Relaxed crystal structures

Li2EuSiS4 (I-42m), relaxed in r2SCAN:
{"group": "I-42m", "cell": {"a": 6.474, "c": 7.644}, "sites": [["Li", "4d", 0, 0.5, 0.25], ["Eu", "2a", 0, 0, 0], ["Si", "2b", 0, 0, 0.5], ["S", "8i", 0.1914, 0.1914, 0.3418]]}

Li2EuSiO4 (I-42m), relaxed in r2SCAN:
{"group": "I-42m", "cell": {"a": 5.149, "c": 6.67}, "sites": [["Li", "4d", 0, 0.5, 0.25], ["Eu", "2a", 0, 0, 0], ["Si", "2b", 0, 0, 0.5], ["O", "8i", 0.1836, 0.1836, 0.3569]]}

LiEuAlH6 (F-43m), relaxed in r2SCAN:
{"group": "F-43m", "cell": {"a": 7.275}, "sites": [["Al", "4a", 0, 0, 0], ["Li", "4b", 0.5, 0.5, 0.5], ["Eu", "4c", 0.25, 0.25, 0.25], ["H", "24f", 0.2383, 0, 0]]}

Li2EuGeO4 (I-42m), relaxed in r2SCAN:
{"group": "I-42m", "cell": {"a": 5.243, "c": 6.777}, "sites": [["Li", "4d", 0, 0.5, 0.25], ["Eu", "2a", 0, 0, 0], ["Ge", "2b", 0, 0, 0.5], ["O", "8i", 0.1939, 0.1939, 0.3485]]}
